Crystal record: Mg3NbN3 (Cmcm)

This crystal was modelled from Ca3TaN3 (Cmcm; itself a constructed crystal) by replacing Ca by Mg, then replacing Ta by Nb.

We optimised the atoms and lattice with plane-wave PBEsol in VASP, keeping the symmetry. For comparison we relaxed it with LDA+SOC (our DFT code), the machine-learned potential PET-OMat-S and r2SCAN (our DFT code).

Computing times, on virtual CPUs of a shared AMD EPYC server
Method | k-points | One run
PBEsol (VASP) | 4×4×5 | not given
LDA+SOC (our DFT code) | 4×4×5 | 38 s on 1 CPU
r2SCAN (our DFT code) | 4×4×5 | 18 s on 1 CPU
HSE06 (our DFT code) | 2×2×3 | 36 s on 1 CPU
Hartree-Fock+SOC (our DFT code) | 2×2×3 | 4.9 min on 2 CPUs
PET-OMat-S | n/a | under 1 s on 1 CPU
PBEsol+DMFT (w2dynamics) | 8×6×6 | not given
One run is the wall time to compute the 14-atom cell from scratch, at fixed geometry with those k-points, plus any analysis of its bands, orbitals and charges, which differs between methods. DMFT's k-points and times are for primitive cells, which can have fewer atoms, and one run covers its bands and all the iterations of its loop.

The crystal is orthorhombic (Cmcm). Its primitive cell in extended XYZ format, in Å:
14
Lattice="0 -5.2051 3.9174 0 5.2051 3.9174 -4.4464 0 0" pbc="T T T"
N -3.335 3.961 3.917
N -1.112 -3.961 3.917
N -3.335 1.111 5.608
N -1.112 -1.111 2.227
N -1.112 -1.111 5.608
N -3.335 1.111 2.227
Mg -3.335 -4.13 3.917
Mg -1.112 4.13 3.917
Mg -3.335 -1.015 5.674
Mg -1.112 1.015 2.161
Mg -1.112 1.015 5.674
Mg -3.335 -1.015 2.161
Nb -3.335 2.005 3.917
Nb -1.112 -2.005 3.917

Nb has 3 N at 1.91 to 1.96 Å.

Property | PBEsol | LDA+SOC | PET-OMat-S | r2SCAN
Formation energy (eV/atom) | −0.860 | −0.980 | −0.752 | −0.924
Volume per atom (Å³) | 12.95 | 12.60 | 13.29 | 13.12
Bulk modulus (GPa) | n/a | n/a | 105 | 108
Shear modulus (GPa) | n/a | n/a | 49 | 53
Debye temperature from elasticity (K) | n/a | n/a | 511 | 528

It has no band gap in PBEsol. VdW-DF2 in the program VASP has no result, as it relaxes the crystal to another structure. Dynamical mean-field theory (PBEsol+DMFT in w2dynamics; U = 3.1 eV and J = 0.48 eV on Nb d; a static U of 6 eV on N p) describes the paramagnet at 600 K. Such results depend on U and J, and some true Mott insulators stay metals. The paramagnet is a semimetal, or has a gap too narrow to survive at this temperature. It has no large unscreened d moment.

At 0 K, PBEsol finds a vibration that is very soft or unstable, though r2SCAN finds no imaginary vibration at the zone centre.